Relaxed point defects in BaSAc4P4 (I4/m)

Each is one defect in a periodic cell, named by the atoms that it adds and removes. Nearby atoms may have rearranged, and its site needn't be the most stable one. Unless it was free, the lattice is the bulk crystal's, which may come from another functional.

Ba in place of one S atom (Ac20Ba6P20S4, charge -1, atomic moments summing to 0.4 μB), relaxed in r2SCAN:
50
Lattice="0 10.0323 0 -10.0323 0 0 -5.0162 5.0162 15.7918" pbc="T T T"
Ac -6.791 1.096 3.138
P -3.959 1.958 3.141
Ac -1.118 3.249 3.142
P -8.103 3.947 3.139
Ba -5.023 5.016 3.14
P -1.942 6.084 3.136
Ac -8.926 6.782 3.132
P -6.086 8.074 3.135
Ac -3.254 8.935 3.137
Ba -10.039 10.031 3.143
P -11.089 3.094 6.299
Ac -8.08 3.958 6.287
S -5.026 5.011 6.294
Ac -11.996 6.081 6.286
P -8.983 6.947 6.282
Ac -6.081 8.08 6.293
P -3.095 8.982 6.296
P -6.943 11.079 6.288
Ac -3.968 11.989 6.29
Ba -10.042 10.039 6.486
Ba -5.022 5.022 9.434
Ac -11.085 3.069 9.457
P -8.133 3.96 9.457
P -11.954 6.084 9.453
Ac -8.995 6.972 9.453
P -6.09 8.122 9.457
Ac -3.07 8.988 9.455
S -10.039 10.039 9.499
Ac -6.987 11.078 9.453
P -3.967 11.949 9.456
S -5.022 5.01 12.571
Ac -11.991 6.061 12.611
P -8.972 6.927 12.609
Ac -6.066 8.078 12.613
P -13.14 8.965 12.615
Ba -10.038 10.027 12.636
P -6.928 11.091 12.608
Ac -14.007 11.98 12.609
P -11.095 13.132 12.61
Ac -8.075 14.004 12.612
Ba -5.02 5.01 15.586
P -11.966 6.066 15.771
Ac -8.98 6.968 15.774
P -6.079 8.102 15.784
Ac -13.097 8.968 15.781
S -10.036 10.037 15.778
Ac -6.981 11.091 15.78
P -14.004 11.955 15.768
Ac -11.094 13.091 15.776
P -8.119 14.001 15.779

Ba in place of one P atom (Ac20Ba6P19S5, charge +3), loosely relaxed in r2SCAN:
50
Lattice="0 10.0323 0 -10.0323 0 0 -5.0162 5.0162 15.7918" pbc="T T T"
Ba -6.347 0.218 0.021
Ac -5.928 7.19 0.002
P -6.152 8.261 2.898
P -4.059 1.88 3.058
P -1.944 6.085 3.117
Ac -3.13 8.992 3.135
S -10.01 10.086 3.118
Ac -1.026 3.081 3.203
P -8.142 4.01 3.158
Ba -5.034 4.963 3.183
Ac -9.04 7.045 3.168
Ac -7.086 1.131 3.473
P -11.123 3.141 6.326
S -5.046 5.068 6.3
Ac -2.02 6.102 6.269
P -8.988 6.974 6.308
Ac -6.085 8.072 6.332
P -3.168 9.014 6.281
Ba -10.099 10.042 6.322
Ac -3.993 12.042 6.339
Ac -8.104 4.053 6.364
P -6.961 11.142 6.378
Ac -11.103 3.059 9.443
P -11.979 6.115 9.41
Ac -9.008 7.027 9.447
P -6.113 8.158 9.448
Ac -3.085 9.069 9.414
P -8.194 4.004 9.498
Ba -5.089 5.028 9.455
S -10.081 10.08 9.47
Ac -7.034 11.112 9.518
P -3.98 11.986 9.476
Ac -12.092 6.137 12.315
Ac -6.034 8.087 12.569
P -13.138 9.005 12.635
Ba -10.031 9.987 12.583
Ac -4.016 12.059 12.623
Ac -8.143 14.005 12.645
S -4.986 5.065 12.655
P -9.063 6.901 12.73
P -6.949 11.104 12.658
P -11.158 13.268 12.91
Ac -8.565 7.073 15.79
P -5.901 8.111 15.778
Ac -13.114 9.016 15.789
S -9.829 9.681 15.766
Ac -6.953 11.029 15.788
P -13.969 11.911 15.784
P -8.299 13.992 15.784
Ba -5.17 14.928 15.785

Ba in place of one P atom (Ac20Ba6P19S5, charge +5), loosely relaxed in r2SCAN:
50
Lattice="0 10.0323 0 -10.0323 0 0 -5.0162 5.0162 15.7918" pbc="T T T"
Ba -6.227 0.433 0.543
P -6.163 8.306 2.832
P -4.204 1.855 2.884
P -8.136 3.926 3.072
P -1.939 6.094 3.076
S -10.032 10.08 3.102
Ac -1.036 3.083 3.204
Ba -5.043 4.976 3.184
Ac -9.019 7.059 3.183
Ac -3.117 9.007 3.17
Ac -7.158 11.152 3.72
P -11.123 3.142 6.284
S -5.042 5.044 6.295
Ac -2.017 6.091 6.269
P -8.981 6.979 6.274
P -3.173 9.014 6.268
Ba -10.12 10.046 6.34
Ac -8.107 4.073 6.385
Ac -6.071 8.048 6.378
Ac -3.987 12.043 6.373
P -6.958 11.133 6.515
Ac -11.083 3.051 9.435
P -11.957 6.109 9.415
Ac -8.99 7.034 9.436
P -6.082 8.161 9.449
Ac -3.058 9.063 9.419
P -8.171 3.999 9.48
Ba -5.062 5.035 9.459
S -10.064 10.066 9.452
P -3.968 11.98 9.469
Ac -7.02 11.108 9.566
Ac -12.029 6.108 12.327
Ac -5.979 8.097 12.523
Ba -9.998 9.99 12.525
Ac -8.116 3.998 12.589
Ac -14.019 12.081 12.572
S -4.956 5.077 12.67
P -9 6.936 12.678
P -13.091 8.988 12.691
P -6.928 11.13 12.716
P -11.121 13.241 12.792
Ac -10.848 12.298 15.64
Ac -8.452 7.142 15.668
P -5.833 8.154 15.769
Ac -13.113 9.177 15.762
S -9.986 9.627 15.753
Ac -6.875 11.099 15.778
P -13.923 12.025 15.779
P -8.337 14.045 15.78
Ba -5.225 14.947 15.766

Ba in place of one P atom (Ac20Ba6P19S5, charge -1), relaxed in r2SCAN:
50
Lattice="0 10.0323 0 -10.0323 0 0 -5.0162 5.0162 15.7918" pbc="T T T"
Ac -8.12 4.098 0.003
Ba -0.123 9.989 0.002
Ac -1.034 3.035 3.146
Ac -8.99 7.005 3.149
P -6.079 8.149 3.106
Ac -3.058 9.017 3.139
P -3.945 1.931 3.179
P -8.121 3.983 3.178
Ba -5.028 4.996 3.157
P -1.919 6.075 3.15
S -10.045 10.023 3.171
Ac -6.984 1.075 3.328
P -11.083 3.123 6.339
Ac -8.074 4.012 6.315
S -5.014 5.037 6.314
Ac -11.994 6.074 6.295
P -8.968 6.963 6.315
Ac -6.044 8.072 6.306
P -3.102 8.987 6.318
Ba -10.045 10.046 6.308
P -6.931 11.112 6.317
Ac -3.958 12.006 6.296
P -6.055 8.131 9.447
Ac -11.057 3.047 9.477
P -8.118 3.965 9.467
Ba -5.017 5.023 9.476
P -11.945 6.093 9.459
Ac -8.966 6.995 9.478
Ac -3.056 9.02 9.471
S -10.018 10.047 9.47
Ac -6.981 11.08 9.483
P -3.948 11.966 9.465
Ac -11.967 6.071 12.449
S -5.019 4.999 12.618
P -8.95 6.943 12.59
Ac -6.04 8.043 12.637
P -13.126 8.972 12.637
Ba -10.033 10.001 12.627
P -6.92 11.088 12.626
Ac -13.992 12.011 12.631
Ac -8.056 14.026 12.644
P -11.085 13.139 12.658
Ba -12.004 5.95 15.782
Ac -8.897 7.001 15.781
P -6.063 8.099 15.789
S -9.978 10.033 15.79
Ac -6.963 11.054 15.786
P -13.971 11.947 15.785
Ac -10.962 12.798 15.78
P -8.114 13.982 15.782

Ba in place of one P atom (Ac20Ba6P19S5, charge +4, atomic moments summing to 0.3 μB), relaxed in r2SCAN:
50
Lattice="0 10.0323 0 -10.0323 0 0 -5.0162 5.0162 15.7918" pbc="T T T"
Ba -6.415 0.153 0.027
P -6.154 8.264 2.866
P -4.07 1.893 3.034
P -8.138 3.999 3.122
P -1.943 6.101 3.101
S -10.02 10.09 3.109
Ac -1.031 3.078 3.225
Ba -5.025 4.972 3.215
Ac -9.025 7.049 3.172
Ac -3.136 9.005 3.157
Ac -7.081 1.13 3.505
P -11.127 3.143 6.323
S -5.052 5.059 6.311
Ac -2.022 6.097 6.273
P -8.991 6.969 6.301
Ac -6.085 8.071 6.342
P -3.17 9.01 6.28
Ba -10.096 10.049 6.323
Ac -3.996 12.041 6.345
Ac -8.105 4.049 6.364
P -6.962 11.132 6.392
Ac -11.104 3.059 9.438
P -11.978 6.115 9.401
Ac -9.013 7.028 9.439
Ac -3.082 9.065 9.415
P -8.189 3.999 9.496
Ba -5.082 5.034 9.461
P -6.113 8.163 9.452
S -10.079 10.079 9.47
Ac -7.033 11.114 9.513
P -3.98 11.985 9.482
Ac -12.087 6.141 12.291
Ac -6.037 8.09 12.551
Ba -10.03 9.984 12.563
Ac -14.033 12.064 12.612
Ac -8.15 14.016 12.622
S -4.99 5.074 12.673
P -9.064 6.908 12.732
P -13.144 9.009 12.657
P -6.951 11.119 12.684
P -11.158 13.273 12.92
Ac -8.538 7.028 15.778
P -5.915 8.131 15.782
Ac -13.138 9.048 15.785
S -9.857 9.59 15.781
Ac -6.879 11.057 15.787
P -13.907 12.021 15.788
Ac -10.861 12.152 15.782
P -8.329 13.956 15.786
Ba -5.244 14.949 15.785

Ac in place of one S atom (Ac21Ba5P20S4, charge +1), relaxed in r2SCAN:
50
Lattice="0 10.0323 0 -10.0323 0 0 -5.0162 5.0162 15.7918" pbc="T T T"
P -7.032 1.036 0.024
Ac -4.084 2.022 0.003
Ac -8.154 3.957 0.022
S -5.098 4.998 0.025
P -3.195 9.017 0.009
Ac -2 6.132 0.057
P -9.026 6.989 0.082
Ac -8.485 9.301 1.801
P -3.838 1.933 3.196
Ac -1.046 3.08 3.169
Ba -5.013 5.068 3.183
P -1.969 6.03 3.21
P -6.163 8.17 3.163
Ac -3.082 8.96 3.172
P -8.088 3.891 3.253
Ac -9.071 6.587 3.42
Ac -6.632 1.299 3.478
P -11.057 3.094 6.312
S -5.001 5.013 6.311
P -3.093 8.971 6.301
Ba -10.003 10.026 6.271
Ac -8.051 3.975 6.434
Ac -12.036 6.049 6.389
P -8.975 6.905 6.427
Ac -6.081 8.094 6.367
P -6.874 11.118 6.442
Ac -3.902 12.007 6.423
Ba -5.041 5.035 9.433
Ac -11.082 3.053 9.482
P -8.149 3.972 9.515
P -11.967 6.085 9.51
Ac -9.022 7.01 9.511
P -6.094 8.143 9.481
Ac -3.054 8.999 9.492
S -10.053 10.034 9.451
Ac -7.004 11.09 9.525
P -3.969 11.953 9.519
S -5.016 5.033 12.484
Ac -12.057 6.069 12.629
Ac -6.111 8.171 12.592
Ba -10.071 10.029 12.624
Ac -14.04 12.025 12.632
P -11.123 13.14 12.606
Ac -8.151 14.017 12.578
P -8.988 6.946 12.695
P -13.169 9.001 12.676
P -6.966 11.145 12.694
Ba -5.475 5.259 15.345
Ac -10.992 12.984 15.655
P -6.149 8.224 15.785

Ac in place of one S atom (Ac21Ba5P20S4, charge +3, atomic moments summing to 0.6 μB), relaxed in r2SCAN:
50
Lattice="0 10.0323 0 -10.0323 0 0 -5.0162 5.0162 15.7918" pbc="T T T"
Ac -4.072 2.028 0.003
P -1.133 3.201 0.028
Ac -8.147 3.951 0.015
S -5.101 5.005 0.021
Ac -1.991 6.133 0.039
P -7.099 0.997 0.09
P -9.036 7.062 0.143
P -3.194 9.013 0.064
Ac -8.658 9.378 1.896
P -3.782 1.947 3.192
Ac -1.056 3.135 3.18
P -8.073 3.798 3.217
Ba -4.99 5.074 3.173
P -1.928 6.097 3.199
P -6.259 8.203 3.151
Ac -3.142 8.953 3.195
Ac -8.996 6.49 3.423
Ac -6.525 1.292 3.473
P -11.06 3.108 6.308
S -5.015 5.021 6.276
P -3.111 8.978 6.298
Ba -10.015 10.02 6.311
Ac -12.033 6.059 6.391
P -8.972 6.901 6.403
Ac -6.078 8.079 6.393
P -6.882 11.108 6.413
Ac -3.89 12.015 6.442
Ac -8.05 3.952 6.453
Ba -5.036 5.034 9.392
S -10.05 10.034 9.45
Ac -11.083 3.048 9.49
P -8.15 3.965 9.505
P -11.953 6.087 9.506
Ac -9.018 7.012 9.517
P -6.093 8.149 9.48
Ac -3.049 8.997 9.502
Ac -7.007 11.083 9.529
P -3.964 11.942 9.519
S -4.997 5.027 12.409
Ac -12.051 6.061 12.604
Ac -6.109 8.179 12.573
Ba -10.062 10.019 12.616
Ac -14.033 12.027 12.609
P -11.115 13.143 12.633
Ac -8.146 14.011 12.552
P -8.975 6.928 12.717
P -13.17 8.992 12.698
P -6.949 11.152 12.699
Ba -5.479 5.264 15.216
Ac -10.999 12.972 15.662

Ac in place of one S atom (Ac21Ba5P20S4, charge +5), loosely relaxed in r2SCAN:
50
Lattice="0 10.0323 0 -10.0323 0 0 -5.0162 5.0162 15.7918" pbc="T T T"
S -5.127 4.983 0.037
Ac -1.983 6.155 0.011
P -1.113 3.184 0.098
P -3.171 9.02 0.126
P -7.188 0.906 0.187
P -9.036 7.15 0.234
Ac -8.827 9.432 2.002
P -6.378 8.2 3.132
P -3.701 1.94 3.193
Ac -1.091 3.271 3.207
P -8.084 3.639 3.172
Ba -4.952 5.06 3.157
P -1.865 6.23 3.19
Ac -3.303 8.903 3.209
Ac -8.898 6.357 3.427
Ac -6.425 1.262 3.453
S -5.036 5.028 6.228
P -11.054 3.137 6.289
P -8.981 6.916 6.346
P -3.126 9 6.275
Ac -12.037 6.09 6.41
Ac -6.091 8.065 6.426
Ba -10.024 10.037 6.404
P -6.891 11.086 6.369
Ac -8.033 3.914 6.474
Ac -3.879 12.035 6.464
Ba -5.035 5.034 9.346
Ac -11.09 3.053 9.489
P -8.159 3.96 9.493
P -11.943 6.099 9.504
Ac -9.008 7.008 9.519
P -6.097 8.16 9.486
Ac -3.047 9.006 9.503
S -10.048 10.039 9.468
Ac -6.998 11.091 9.525
P -3.959 11.938 9.519
S -4.988 5.017 12.335
Ac -8.139 14.009 12.53
Ac -12.041 6.061 12.572
Ac -6.104 8.179 12.558
Ba -10.055 10.026 12.627
Ac -14.02 12.035 12.574
P -11.116 13.157 12.636
P -8.966 6.922 12.732
P -13.171 8.981 12.714
P -6.929 11.156 12.705
Ba -5.442 5.258 15.105
Ac -10.999 12.976 15.635
Ac -9.03 7.054 15.783
Ac -13.13 8.934 15.772

Ac in place of one S atom (Ac21Ba5P20S4, charge -1, atomic moments summing to 0.7 μB), loosely relaxed in r2SCAN:
50
Lattice="0 10.0323 0 -10.0323 0 0 -5.0162 5.0162 15.7918" pbc="T T T"
Ac -8.067 3.941 0
S -5.021 5.025 0.01
Ac -6.685 1.18 3.144
Ac -1.109 3.264 3.145
P -1.926 6.082 3.142
P -6.175 8.124 3.149
P -3.849 1.935 3.155
P -8.076 3.924 3.157
Ba -5.008 5.027 3.152
Ac -8.91 6.711 3.154
Ac -3.274 8.881 3.155
Ac -9.923 10 3.162
P -11.069 3.111 6.338
Ac -8.063 3.939 6.307
S -5.005 5.008 6.293
Ac -11.99 6.087 6.299
P -8.964 6.918 6.318
Ac -6.083 8.069 6.323
P -3.116 8.981 6.333
P -6.9 11.073 6.316
Ac -3.927 12 6.314
Ba -10.032 10.029 6.567
Ba -5.012 5.022 9.425
Ac -11.079 3.065 9.479
P -8.122 3.956 9.473
P -11.942 6.083 9.462
Ac -8.984 6.97 9.469
P -6.082 8.12 9.475
Ac -3.059 8.986 9.48
Ac -6.972 11.078 9.473
P -3.957 11.948 9.471
S -10.037 10.038 9.55
S -5.009 5.014 12.547
Ac -11.985 6.063 12.616
P -8.961 6.931 12.617
Ac -6.057 8.081 12.623
P -13.132 8.968 12.632
P -6.917 11.096 12.618
Ac -13.994 11.987 12.619
P -11.087 13.136 12.624
Ac -8.069 14.004 12.621
Ba -10.029 10.031 12.67
Ba -5.021 5.019 15.538
P -11.928 6.066 15.766
Ac -8.955 6.984 15.764
P -6.077 8.133 15.767
Ac -6.976 11.106 15.787
P -14.001 11.937 15.761
Ac -11.112 13.085 15.787
P -8.148 14.004 15.768

Ac in place of one S atom (Ac21Ba5P20S4, charge -3), relaxed in r2SCAN:
50
Lattice="0 10.0323 0 -10.0323 0 0 -5.0162 5.0162 15.7918" pbc="T T T"
Ac -8.098 3.936 0.003
Ac -1.956 6.1 -0.001
Ac -6.097 8.093 0.007
Ac -6.806 1.103 3.138
P -3.957 1.966 3.149
Ac -1.13 3.273 3.121
Ba -5.027 5.016 3.139
P -1.971 6.079 3.124
P -6.096 8.069 3.127
Ac -3.252 8.929 3.14
Ac -10.055 10.043 3.139
P -8.086 3.962 3.152
Ac -8.921 6.777 3.154
P -11.087 3.117 6.33
Ac -8.086 3.934 6.273
S -5.019 5.011 6.289
Ac -11.977 6.097 6.275
P -8.963 6.903 6.336
Ac -6.086 8.093 6.28
Ac -3.946 11.969 6.265
P -3.134 8.962 6.351
P -6.886 11.094 6.358
Ba -10.026 10.023 6.497
Ba -5.016 5.017 9.415
P -11.952 6.08 9.449
Ac -3.069 8.986 9.447
Ac -6.974 11.074 9.446
Ac -11.086 3.064 9.454
P -8.129 3.949 9.462
Ac -8.988 6.962 9.455
P -6.091 8.11 9.464
S -10.029 10.03 9.525
P -3.95 11.944 9.469
S -5.025 5.015 12.543
Ac -11.988 6.06 12.62
P -8.967 6.935 12.604
Ac -6.07 8.085 12.613
P -13.139 8.967 12.62
P -6.928 11.097 12.605
Ac -14.002 11.982 12.611
P -11.107 13.134 12.597
Ac -8.085 14.004 12.62
Ba -10.04 10.029 12.653
Ba -5.034 5.024 15.571
P -11.926 6.083 15.719
P -6.096 8.144 15.733
P -14.005 11.93 15.735
P -8.174 13.984 15.709
Ac -8.974 6.953 15.789
S -10.045 10.037 15.781

Ac in place of one S atom (Ac21Ba5P20S4, charge +2, atomic moments summing to 0.3 μB), relaxed in r2SCAN:
50
Lattice="0 10.0323 0 -10.0323 0 0 -5.0162 5.0162 15.7918" pbc="T T T"
P -1.137 3.207 0.014
Ac -8.152 3.948 0.025
S -5.095 4.998 0.02
P -3.202 9.025 0.025
P -7.065 1.006 0.07
Ac -1.98 6.15 0.054
P -9.017 7.032 0.115
Ac -8.604 9.359 1.887
P -6.209 8.175 3.146
P -3.799 1.934 3.186
Ac -1.06 3.131 3.169
P -8.075 3.85 3.237
Ba -5.005 5.063 3.178
P -1.954 6.055 3.215
Ac -3.132 8.95 3.18
Ac -9.026 6.541 3.412
Ac -6.565 1.296 3.456
P -11.06 3.095 6.306
S -5.006 5.013 6.296
P -3.096 8.973 6.287
Ba -10.007 10.019 6.307
Ac -8.048 3.962 6.439
Ac -12.035 6.05 6.393
P -8.975 6.906 6.408
Ac -6.079 8.085 6.376
P -6.883 11.11 6.413
Ac -3.896 12.012 6.431
Ba -5.038 5.034 9.414
Ac -11.082 3.05 9.482
P -8.149 3.967 9.509
P -11.96 6.083 9.513
Ac -9.022 7.009 9.509
P -6.091 8.144 9.482
Ac -3.053 8.995 9.493
S -10.05 10.036 9.454
Ac -7.001 11.089 9.52
P -3.966 11.943 9.519
S -5.013 5.033 12.451
Ac -12.054 6.063 12.627
Ac -6.109 8.175 12.588
Ba -10.066 10.024 12.622
Ac -14.035 12.028 12.628
P -11.122 13.141 12.619
Ac -8.145 14.016 12.573
P -8.986 6.939 12.696
P -13.173 8.999 12.684
P -6.961 11.149 12.692
Ba -5.469 5.261 15.289
Ac -10.988 12.966 15.667
Ac -9.095 7.048 15.784

Ac in place of one S atom (Ac21Ba5P20S4, charge +4, atomic moments summing to 0.2 μB), relaxed in r2SCAN:
50
Lattice="0 10.0323 0 -10.0323 0 0 -5.0162 5.0162 15.7918" pbc="T T T"
Ac -4.062 2.03 0.007
S -5.109 5.007 0.023
Ac -1.995 6.13 0.029
P -7.132 0.996 0.096
P -1.126 3.197 0.068
P -9.051 7.102 0.141
P -3.192 9.001 0.09
Ac -8.682 9.384 1.877
P -3.768 1.962 3.196
Ac -1.061 3.142 3.195
P -8.08 3.739 3.179
Ba -4.972 5.086 3.166
P -1.895 6.148 3.198
P -6.312 8.218 3.153
Ac -3.146 8.963 3.206
Ac -6.487 1.285 3.491
Ac -8.971 6.433 3.459
P -11.059 3.124 6.31
S -5.028 5.027 6.256
P -3.124 8.985 6.295
Ba -10.021 10.021 6.32
Ac -12.039 6.064 6.404
P -8.972 6.898 6.391
Ac -6.075 8.07 6.417
P -6.885 11.102 6.408
Ac -8.049 3.933 6.48
Ac -3.884 12.019 6.458
Ba -5.036 5.034 9.374
S -10.05 10.034 9.45
Ac -11.088 3.041 9.492
P -8.153 3.963 9.505
P -11.946 6.09 9.504
Ac -9.016 7.015 9.526
P -6.094 8.153 9.486
Ac -3.041 9.001 9.502
Ac -7.01 11.078 9.532
P -3.966 11.94 9.521
S -4.983 5.017 12.373
Ac -8.142 14.004 12.545
Ac -12.052 6.056 12.589
Ac -6.106 8.178 12.565
Ba -10.061 10.014 12.613
Ac -14.031 12.031 12.599
P -11.11 13.145 12.637
P -8.963 6.916 12.734
P -13.172 8.984 12.703
P -6.943 11.146 12.7
Ba -5.503 5.271 15.156
Ac -10.999 12.982 15.652
Ac -13.153 8.976 15.789

Ac in place of one S atom (Ac21Ba5P20S4, charge -2, atomic moments summing to 0.5 μB), relaxed in r2SCAN:
50
Lattice="0 10.0323 0 -10.0323 0 0 -5.0162 5.0162 15.7918" pbc="T T T"
Ac -6.091 8.069 -0.001
Ac -6.809 1.099 3.138
P -3.963 1.953 3.135
Ac -1.134 3.263 3.126
P -8.102 3.961 3.146
Ba -5.027 5.015 3.14
P -1.953 6.078 3.13
Ac -8.916 6.784 3.15
P -6.086 8.078 3.141
Ac -3.247 8.929 3.138
Ac -10.053 10.043 3.136
P -11.082 3.123 6.327
Ac -8.069 3.94 6.283
S -5.023 5.006 6.29
Ac -12.005 6.095 6.281
P -8.981 6.91 6.32
Ac -6.079 8.066 6.291
P -3.139 8.979 6.342
P -6.904 11.078 6.326
Ac -3.954 11.992 6.273
Ba -10.035 10.026 6.483
Ba -5.017 5.02 9.418
P -11.949 6.076 9.45
Ac -3.063 8.986 9.449
Ac -6.986 11.077 9.444
Ac -11.087 3.058 9.455
P -8.13 3.955 9.463
Ac -8.99 6.971 9.455
P -6.091 8.118 9.466
S -10.038 10.032 9.512
P -3.961 11.944 9.46
S -5.018 5.014 12.556
Ac -11.994 6.062 12.619
P -8.968 6.929 12.603
Ac -6.068 8.076 12.612
P -13.143 8.972 12.619
P -6.928 11.093 12.604
Ac -14.003 11.988 12.61
P -11.096 13.136 12.606
Ac -8.073 14.003 12.621
Ba -10.04 10.027 12.65
Ba -5.025 5.022 15.584
P -11.921 6.066 15.727
P -14.011 11.924 15.737
P -8.157 14.001 15.743
Ac -8.98 6.982 15.78
P -6.077 8.138 15.75
Ac -13.087 8.954 15.789
S -10.038 10.042 15.781
Ac -6.991 11.109 15.781

Ac in place of one P atom (Ac21Ba5P19S5, charge +2), loosely relaxed in r2SCAN:
50
Lattice="0 10.0323 0 -10.0323 0 0 -5.0162 5.0162 15.7918" pbc="T T T"
Ac -5.769 0.298 0.831
P -4.191 1.862 2.926
P -6.161 8.285 2.949
Ba -5.095 4.992 3.139
P -1.989 6.076 3.121
Ac -9.058 7.025 3.109
Ac -1.078 3.104 3.159
P -8.199 4.034 3.201
Ac -3.024 8.989 3.174
S -10.153 10.069 3.17
Ac -7.327 1.155 3.621
Ac -4.021 2.012 6.33
P -11.146 3.14 6.281
S -5.062 5.069 6.283
Ac -2.036 6.082 6.291
P -9.012 7.002 6.278
Ac -6.1 8.073 6.323
P -3.181 9.017 6.28
Ac -8.132 4.084 6.373
Ba -10.141 10.052 6.363
P -6.991 11.168 6.449
Ac -11.097 3.069 9.45
Ac -9.014 7.016 9.437
P -6.099 8.163 9.421
Ac -3.062 9.038 9.439
P -3.979 11.974 9.436
P -8.17 3.999 9.49
Ba -5.056 5.035 9.457
P -11.974 6.111 9.457
S -10.076 10.074 9.462
Ac -7.023 11.107 9.522
Ac -12.026 6.085 12.477
Ac -5.982 8.104 12.529
Ba -10.006 9.996 12.543
S -4.998 5.06 12.627
P -8.969 6.944 12.605
P -13.1 8.989 12.633
P -6.924 11.122 12.644
Ac -14.02 12.035 12.595
Ac -8.083 14.041 12.624
P -11.098 13.187 12.679
Ac -8.455 7.229 15.587
Ac -11.025 12.348 15.585
S -9.862 9.814 15.743
P -5.825 8.174 15.763
Ac -13.019 9 15.79
Ac -6.911 11.082 15.754
P -13.982 11.883 15.77
P -8.241 14.037 15.777
Ba -15.03 15.014 15.768

Ac in place of one P atom (Ac21Ba5P19S5, charge +4, atomic moments summing to 0.6 μB), loosely relaxed in r2SCAN:
50
Lattice="0 10.0323 0 -10.0323 0 0 -5.0162 5.0162 15.7918" pbc="T T T"
Ac -6.023 0.174 0.038
P -6.164 8.376 2.718
P -4.086 1.889 2.993
P -8.128 4.044 3.133
P -1.945 6.102 3.12
Ac -9.04 7.067 3.146
Ac -3.091 9.019 3.138
S -10.077 10.101 3.146
Ac -11.048 3.089 3.22
Ba -5.011 4.981 3.202
Ac -7.117 1.171 3.465
Ac -4.002 2.023 6.331
P -11.124 3.166 6.328
S -5.047 5.09 6.299
Ac -2.018 6.126 6.275
P -8.979 6.997 6.301
P -3.18 9.033 6.275
Ba -10.096 10.066 6.333
Ac -8.096 4.08 6.36
Ac -6.086 8.102 6.356
P -6.966 11.151 6.372
Ac -11.105 3.088 9.416
P -11.98 6.131 9.422
P -6.113 8.19 9.44
Ac -3.071 9.097 9.415
P -8.201 4.022 9.502
Ba -5.089 5.053 9.455
Ac -9.013 7.045 9.452
S -10.079 10.11 9.486
Ac -7.028 11.145 9.511
P -3.97 12.013 9.481
Ac -12.115 6.184 12.333
Ac -6.013 8.104 12.545
S -5.029 5.088 12.645
P -13.13 9.054 12.647
Ba -10.014 9.998 12.58
Ac -4.015 12.084 12.637
Ac -8.113 14.027 12.637
P -6.951 11.123 12.67
P -9.066 6.909 12.752
P -11.168 13.387 13.078
Ac -8.426 7.101 15.772
P -5.834 8.129 15.779
Ac -13.046 8.909 15.784
S -9.831 9.587 15.785
Ac -6.895 11.043 15.784
P -13.98 11.853 15.789
Ac -10.971 12.077 15.788
P -8.278 13.974 15.789
Ba -5.095 14.945 15.787

Ac in place of one P atom (Ac21Ba5P19S5, charge +6), loosely relaxed in r2SCAN:
50
Lattice="0 10.0323 0 -10.0323 0 0 -5.0162 5.0162 15.7918" pbc="T T T"
Ac -5.841 0.329 0.87
P -4.309 1.829 2.806
P -6.177 8.31 2.817
P -8.169 3.954 3.106
P -1.965 6.099 3.085
S -10.123 10.08 3.113
Ac -1.058 3.119 3.197
Ba -5.062 4.989 3.171
Ac -9.047 7.039 3.177
Ac -3.032 8.982 3.242
Ac -7.324 11.173 3.779
P -11.139 3.143 6.255
S -5.052 5.052 6.284
Ac -2.034 6.082 6.302
P -8.991 6.999 6.255
P -3.187 9.023 6.267
Ac -8.124 4.097 6.409
Ac -6.083 8.057 6.391
Ba -10.145 10.05 6.37
Ac -4.01 12.055 6.401
P -6.971 11.149 6.528
Ac -11.088 3.053 9.434
P -11.961 6.111 9.433
Ac -8.997 7.039 9.428
P -6.08 8.169 9.439
Ac -3.052 9.057 9.429
S -10.068 10.066 9.446
P -8.177 4.004 9.479
Ba -5.063 5.035 9.465
P -3.979 11.973 9.455
Ac -7.036 11.113 9.572
Ac -12.022 6.098 12.355
Ac -5.95 8.089 12.492
Ba -9.99 9.978 12.493
Ac -3.999 12.076 12.548
Ac -8.093 4.004 12.553
P -8.984 6.934 12.635
S -4.968 5.075 12.675
P -13.081 8.996 12.698
P -6.936 11.126 12.731
P -11.112 13.219 12.71
Ac -8.379 7.216 15.54
Ac -10.92 12.258 15.502
S -9.938 9.65 15.747
P -5.78 8.167 15.767
Ac -13.072 9.135 15.77
Ac -6.878 11.094 15.78
P -13.934 11.985 15.77
P -8.372 14.07 15.779
Ba -5.157 14.95 15.764

Ac in place of one P atom (Ac21Ba5P19S5, charge -2), relaxed in r2SCAN:
50
Lattice="0 10.0323 0 -10.0323 0 0 -5.0162 5.0162 15.7918" pbc="T T T"
P -1.052 3.085 -0.002
S -4.932 4.964 0.003
Ac -5.947 7.689 0.031
Ba -0.216 9.962 -0.001
Ac -1.018 3.008 3.14
P -1.921 6.052 3.143
Ac -8.991 7 3.15
Ac -3.073 8.993 3.146
P -3.913 1.91 3.214
P -8.125 3.979 3.198
Ba -5.034 4.949 3.161
P -6.057 8.072 3.178
S -10.076 9.996 3.193
Ac -6.976 11.065 3.379
P -11.083 3.106 6.343
Ac -8.083 3.991 6.315
S -5.024 5.012 6.318
Ac -12.006 6.059 6.269
P -8.978 6.946 6.317
Ac -6.055 8.045 6.308
P -3.113 8.973 6.318
Ba -10.053 10.028 6.316
Ac -3.959 11.991 6.302
P -6.935 11.093 6.372
P -11.955 6.092 9.389
Ac -11.074 3.041 9.474
P -8.136 3.96 9.464
Ba -5.04 5.013 9.466
Ac -8.977 6.987 9.473
P -6.061 8.124 9.45
Ac -3.071 9.021 9.465
S -10.029 10.043 9.473
Ac -6.996 11.07 9.508
P -3.958 11.97 9.46
Ac -12.005 6.089 12.372
S -5.086 4.996 12.586
P -8.954 6.94 12.564
Ac -6.05 8.032 12.631
P -13.166 9.022 12.576
Ba -10.061 9.983 12.632
P -6.948 11.082 12.632
Ac -14.014 12.025 12.639
P -11.109 13.132 12.652
Ac -8.098 14.021 12.651
Ac -12.029 5.876 15.758
Ac -8.876 7.008 15.785
Ac -13.159 9.139 15.769
Ac -6.974 11.043 15.788
P -14.005 11.963 15.783
P -8.146 13.95 15.78
